Relaxed structures from a DFT study of SiIN(CH3)2 adsorbed on Si-terminated C54-TiSi2(111)

They can include metastable forms and reference structures, such as a clean host or a free molecule. Learned potentials proposed many of the starting structures, and made any amorphous part.

A slab (C2H6INSi49Ti24), relaxed in rev-vdW-DF2 with the first 30 atoms held:
83
Lattice="11.8869 0 0 -3.2621 11.4608 0 0 0 25" pbc="T T F"
Si 0.07 2.651 6
Si 6.014 2.651 6
Si 2.945 6.471 6
Si 8.889 6.471 6
Si -0.123 10.292 6
Si 5.82 10.292 6
Si 3.042 1.896 6.934
Si 8.986 1.896 6.934
Si -0.026 5.716 6.934
Si 5.917 5.716 6.934
Si 2.849 9.536 6.934
Si 8.792 9.536 6.934
Ti 5.072 0.384 7.256
Ti 11.016 0.384 7.256
Ti 2.004 4.204 7.256
Ti 7.947 4.204 7.256
Ti -1.065 8.024 7.256
Ti 4.879 8.024 7.256
Ti -0.968 3.448 8.19
Ti 4.975 3.448 8.19
Ti 1.907 7.269 8.19
Ti 7.85 7.269 8.19
Ti -1.162 11.089 8.19
Ti 4.782 11.089 8.19
Si 1.062 1.936 8.512
Si 7.005 1.936 8.512
Si 3.937 5.757 8.512
Si 9.88 5.757 8.512
Si 0.868 9.577 8.512
Si 6.812 9.577 8.512
Si 0.907 5.048 9.429
Si 4.009 1.204 9.462
Si 9.935 1.2 9.454
Si 6.873 5.029 9.466
Si 3.809 8.847 9.459
Si -2.147 8.852 9.452
Si 2.902 3.436 9.734
Si 8.875 3.457 9.729
Si -0.151 7.289 9.726
Si 5.799 7.27 9.737
Si 2.739 11.091 9.739
Si 8.662 11.094 9.718
Si 5.933 2.7 10.517
Si 2.825 6.504 10.54
Si 8.765 6.523 10.545
Si -0.24 10.339 10.544
Si -0.064 2.733 10.562
Si 5.697 10.341 10.553
Ti 1.98 1.183 11.094
Ti -1.081 5.026 11.103
Ti 1.805 8.824 11.126
Ti 7.742 8.823 11.125
Ti 7.953 1.194 11.16
Ti 4.874 4.98 11.152
Ti 4.939 0.437 11.902
Ti 10.889 0.438 11.896
Ti 1.815 4.283 11.906
Ti 7.848 4.263 11.897
Ti -1.222 8.093 11.894
Ti 4.748 8.081 11.901
Si 0.725 6.596 12.241
Si -2.302 10.39 12.227
Si 9.9 2.78 12.279
Si 6.691 6.554 12.27
Si 3.636 10.388 12.266
Si 3.758 2.68 12.372
Si 6.113 2.668 12.876
Si 3.058 6.447 12.898
Si 9.033 6.428 12.906
Si 0.043 10.22 12.9
Si 5.972 10.252 12.919
Si 0.357 2.407 12.998
Si 2.35 3.608 14.188
H 2.316 0.65 14.781
N 1.105 2.382 14.884
C 1.565 1.097 15.446
H -0.215 3.983 15.355
H 0.71 0.407 15.534
C 0.126 3.032 15.792
H 11.143 2.368 15.923
I 3.713 4.269 16.183
H 2.011 1.263 16.439
H 0.593 3.229 16.769

A slab (C2H6INSi49Ti24), relaxed in rev-vdW-DF2 with the first 30 atoms held:
83
Lattice="11.8869 0 0 -3.2621 11.4608 0 0 0 25" pbc="T T F"
Si 0.07 2.651 6
Si 6.014 2.651 6
Si 2.945 6.471 6
Si 8.889 6.471 6
Si -0.123 10.292 6
Si 5.82 10.292 6
Si 3.042 1.896 6.934
Si 8.986 1.896 6.934
Si -0.026 5.716 6.934
Si 5.917 5.716 6.934
Si 2.849 9.536 6.934
Si 8.792 9.536 6.934
Ti 5.072 0.384 7.256
Ti 11.016 0.384 7.256
Ti 2.004 4.204 7.256
Ti 7.947 4.204 7.256
Ti -1.065 8.024 7.256
Ti 4.879 8.024 7.256
Ti -0.968 3.448 8.19
Ti 4.975 3.448 8.19
Ti 1.907 7.269 8.19
Ti 7.85 7.269 8.19
Ti -1.162 11.089 8.19
Ti 4.782 11.089 8.19
Si 1.062 1.936 8.512
Si 7.005 1.936 8.512
Si 3.937 5.757 8.512
Si 9.88 5.757 8.512
Si 0.868 9.577 8.512
Si 6.812 9.577 8.512
Si 9.921 1.23 9.428
Si 4.004 1.219 9.458
Si 0.924 5.024 9.454
Si 6.87 5.03 9.458
Si -2.132 8.844 9.46
Si 3.798 8.838 9.461
Si 2.914 3.455 9.736
Si 8.865 3.468 9.724
Si -0.141 7.272 9.727
Si 5.791 7.27 9.732
Si 2.736 11.095 9.734
Si 8.661 11.086 9.712
Si 5.898 2.696 10.543
Si 8.768 6.52 10.544
Si 5.701 10.349 10.527
Si -0.21 10.361 10.526
Si -0.074 2.709 10.57
Si 2.819 6.509 10.551
Ti 1.995 1.186 11.126
Ti 7.95 1.193 11.147
Ti -1.084 5.018 11.095
Ti 4.874 4.999 11.13
Ti 1.796 8.817 11.142
Ti 7.741 8.818 11.116
Ti 10.852 0.446 11.885
Ti 4.936 0.463 11.882
Ti 1.822 4.221 11.917
Ti 7.834 4.255 11.901
Ti -1.188 8.077 11.896
Ti 4.735 8.073 11.912
Si 6.7 6.558 12.246
Si 3.812 2.754 12.276
Si 9.873 2.783 12.257
Si 0.754 6.548 12.254
Si -2.313 10.354 12.287
Si 3.616 10.399 12.263
Si 6.152 2.622 12.903
Si 3.081 6.39 12.913
Si 9.028 6.453 12.908
Si 0.027 10.248 12.89
Si 5.935 10.229 12.873
Si 0.326 2.434 13.05
Si 8.352 11.452 14.15
H 2.521 0.981 14.719
N 0.481 1.53 14.895
C 1.854 1.474 15.439
H 10.437 2.244 15.423
H 2.219 2.5 15.611
C -0.435 2.205 15.846
H -0.084 3.234 16.022
I 8.213 9.849 16.066
H 1.862 0.914 16.387
H -0.463 1.654 16.799

A slab (C2H6INSi49Ti24), relaxed in rev-vdW-DF2 with the first 30 atoms held:
83
Lattice="11.8869 0 0 -3.2621 11.4608 0 0 0 25" pbc="T T F"
Si 0.07 2.651 6
Si 6.014 2.651 6
Si 2.945 6.471 6
Si 8.889 6.471 6
Si -0.123 10.292 6
Si 5.82 10.292 6
Si 3.042 1.896 6.934
Si 8.986 1.896 6.934
Si -0.026 5.716 6.934
Si 5.917 5.716 6.934
Si 2.849 9.536 6.934
Si 8.792 9.536 6.934
Ti 5.072 0.384 7.256
Ti 11.016 0.384 7.256
Ti 2.004 4.204 7.256
Ti 7.947 4.204 7.256
Ti -1.065 8.024 7.256
Ti 4.879 8.024 7.256
Ti -0.968 3.448 8.19
Ti 4.975 3.448 8.19
Ti 1.907 7.269 8.19
Ti 7.85 7.269 8.19
Ti -1.162 11.089 8.19
Ti 4.782 11.089 8.19
Si 1.062 1.936 8.512
Si 7.005 1.936 8.512
Si 3.937 5.757 8.512
Si 9.88 5.757 8.512
Si 0.868 9.577 8.512
Si 6.812 9.577 8.512
Si 9.919 1.228 9.429
Si 3.999 1.208 9.466
Si 0.935 5.027 9.459
Si 6.865 5.032 9.452
Si -2.128 8.845 9.462
Si 3.798 8.841 9.454
Si 2.924 3.45 9.737
Si 8.861 3.469 9.726
Si -0.136 7.271 9.739
Si 5.787 7.274 9.718
Si 2.738 11.097 9.729
Si 8.652 11.077 9.733
Si -0.05 2.683 10.54
Si 5.89 2.703 10.545
Si 8.772 6.519 10.543
Si -0.205 10.34 10.518
Si 2.822 6.521 10.553
Si 5.685 10.374 10.563
Ti 7.931 1.206 11.103
Ti -1.07 5.003 11.126
Ti 4.867 5.003 11.125
Ti 7.73 8.824 11.093
Ti 2 1.16 11.152
Ti 1.817 8.835 11.159
Ti 4.973 0.442 11.898
Ti 10.827 0.463 11.907
Ti 1.873 4.261 11.901
Ti 7.791 4.273 11.894
Ti -1.198 8.078 11.902
Ti 4.752 8.079 11.896
Si 9.737 2.776 12.241
Si 6.71 6.57 12.227
Si 3.816 2.735 12.27
Si 0.76 6.569 12.266
Si 3.764 10.421 12.279
Si -2.379 10.322 12.371
Si 0.183 2.626 12.898
Si 6.158 2.608 12.906
Si 3.097 6.432 12.919
Si 9.056 6.4 12.9
Si -0.024 10.309 12.877
Si 6.108 10.047 12.999
Si 8.098 11.255 14.188
H 8.086 8.3 14.773
N 6.86 10.021 14.884
H 8.79 0.148 15.363
C 7.332 8.737 15.441
H 6.483 8.039 15.527
C 5.879 10.66 15.797
H 5.017 9.988 15.931
I 0.839 0.453 16.182
H 7.779 8.903 16.434
H 6.349 10.861 16.772

A slab (C2H6INSi49Ti24), relaxed in rev-vdW-DF2 with the first 30 atoms held:
83
Lattice="11.8869 0 0 -3.2621 11.4608 0 0 0 25" pbc="T T F"
Si 0.07 2.651 6
Si 6.014 2.651 6
Si 2.945 6.471 6
Si 8.889 6.471 6
Si -0.123 10.292 6
Si 5.82 10.292 6
Si 3.042 1.896 6.934
Si 8.986 1.896 6.934
Si -0.026 5.716 6.934
Si 5.917 5.716 6.934
Si 2.849 9.536 6.934
Si 8.792 9.536 6.934
Ti 5.072 0.384 7.256
Ti 11.016 0.384 7.256
Ti 2.004 4.204 7.256
Ti 7.947 4.204 7.256
Ti -1.065 8.024 7.256
Ti 4.879 8.024 7.256
Ti -0.968 3.448 8.19
Ti 4.975 3.448 8.19
Ti 1.907 7.269 8.19
Ti 7.85 7.269 8.19
Ti -1.162 11.089 8.19
Ti 4.782 11.089 8.19
Si 1.062 1.936 8.512
Si 7.005 1.936 8.512
Si 3.937 5.757 8.512
Si 9.88 5.757 8.512
Si 0.868 9.577 8.512
Si 6.812 9.577 8.512
Si -2.125 8.843 9.45
Si 3.796 8.849 9.448
Si 3.986 1.224 9.45
Si 9.944 1.209 9.462
Si 0.929 5.02 9.456
Si 6.87 5.029 9.453
Si 8.862 3.448 9.725
Si 2.927 3.466 9.722
Si -0.159 7.249 9.724
Si 5.795 7.274 9.731
Si 2.687 11.112 9.684
Si 8.682 11.088 9.748
Si -0.042 2.697 10.533
Si 2.827 6.5 10.538
Si 8.774 6.498 10.542
Si -0.263 10.35 10.545
Si 5.872 2.729 10.565
Si 5.782 10.333 10.669
Ti 1.741 8.77 11.045
Ti 7.927 1.203 11.109
Ti -1.062 4.991 11.125
Ti 4.868 5.026 11.104
Ti 7.798 8.793 11.11
Ti 2.002 1.191 11.153
Ti 4.98 0.435 11.944
Ti 10.863 0.419 11.923
Ti 1.905 4.237 11.902
Ti 7.787 4.248 11.891
Ti -1.189 8.066 11.902
Ti 4.786 8.088 11.902
Si 3.586 10.266 11.972
Si 9.752 2.749 12.249
Si 3.963 2.766 12.268
Si 0.767 6.539 12.26
Si 6.719 6.577 12.266
Si -2.309 10.373 12.294
Si 0.197 2.595 12.886
Si 9.05 6.386 12.899
Si 3.106 6.455 12.896
Si 0.044 10.228 12.905
Si 6.303 2.498 13.051
Si 5.58 10.86 13.205
Si 6.628 0.083 14.029
N 6.627 1.78 14.877
H 8.733 2.02 14.888
H 4.54 1.667 15.264
C 7.874 2.211 15.545
C 5.454 2.037 15.749
H 7.821 3.29 15.761
H 5.359 3.122 15.916
I 2.989 9.991 16.027
H 8.004 1.65 16.484
H 5.584 1.518 16.71

A slab (C2H6INSi49Ti24), relaxed in rev-vdW-DF2 with the first 30 atoms held:
83
Lattice="11.8869 0 0 -3.2621 11.4608 0 0 0 25" pbc="T T F"
Si 0.07 2.651 6
Si 6.014 2.651 6
Si 2.945 6.471 6
Si 8.889 6.471 6
Si -0.123 10.292 6
Si 5.82 10.292 6
Si 3.042 1.896 6.934
Si 8.986 1.896 6.934
Si -0.026 5.716 6.934
Si 5.917 5.716 6.934
Si 2.849 9.536 6.934
Si 8.792 9.536 6.934
Ti 5.072 0.384 7.256
Ti 11.016 0.384 7.256
Ti 2.004 4.204 7.256
Ti 7.947 4.204 7.256
Ti -1.065 8.024 7.256
Ti 4.879 8.024 7.256
Ti -0.968 3.448 8.19
Ti 4.975 3.448 8.19
Ti 1.907 7.269 8.19
Ti 7.85 7.269 8.19
Ti -1.162 11.089 8.19
Ti 4.782 11.089 8.19
Si 1.062 1.936 8.512
Si 7.005 1.936 8.512
Si 3.937 5.757 8.512
Si 9.88 5.757 8.512
Si 0.868 9.577 8.512
Si 6.812 9.577 8.512
Si 9.915 1.228 9.446
Si 3.817 8.845 9.449
Si 3.992 1.212 9.479
Si 0.935 5.022 9.464
Si 6.864 5.018 9.457
Si -2.147 8.859 9.465
Si 8.863 3.466 9.727
Si -0.156 7.271 9.721
Si 5.796 7.256 9.73
Si 2.743 11.08 9.729
Si 8.619 11.118 9.71
Si 2.956 3.459 9.774
Si -0.062 2.714 10.513
Si 5.872 2.663 10.495
Si 2.836 6.505 10.546
Si 8.754 6.51 10.543
Si 5.7 10.349 10.538
Si -0.195 10.365 10.602
Ti 7.933 1.17 11.139
Ti -1.089 5.006 11.123
Ti 4.873 4.995 11.137
Ti 1.827 8.813 11.123
Ti 7.717 8.804 11.118
Ti 1.97 1.221 11.151
Ti 4.943 0.421 11.869
Ti 1.892 4.269 11.891
Ti 7.803 4.267 11.884
Ti -1.171 8.062 11.911
Ti 4.739 8.067 11.886
Ti 10.877 0.413 11.989
Si -2.225 10.358 12.065
Si 0.775 6.53 12.206
Si 9.741 2.746 12.252
Si 6.696 6.56 12.263
Si 3.616 10.355 12.276
Si 3.695 2.66 12.733
Si 6.099 2.645 12.812
Si 0.166 2.671 12.848
Si 3.102 6.423 12.918
Si 9.03 6.44 12.905
Si 5.94 10.184 12.889
Si 0.292 9.876 13.042
Si 2.589 0.539 13.483
N 3.33 1.768 14.676
H 5.152 0.666 14.816
I 8.573 11.412 14.859
H 1.629 2.995 15.013
C 4.501 1.291 15.442
C 2.481 2.585 15.566
H 5.084 2.153 15.805
H 3.083 3.422 15.956
H 4.164 0.696 16.307
H 2.105 1.98 16.407
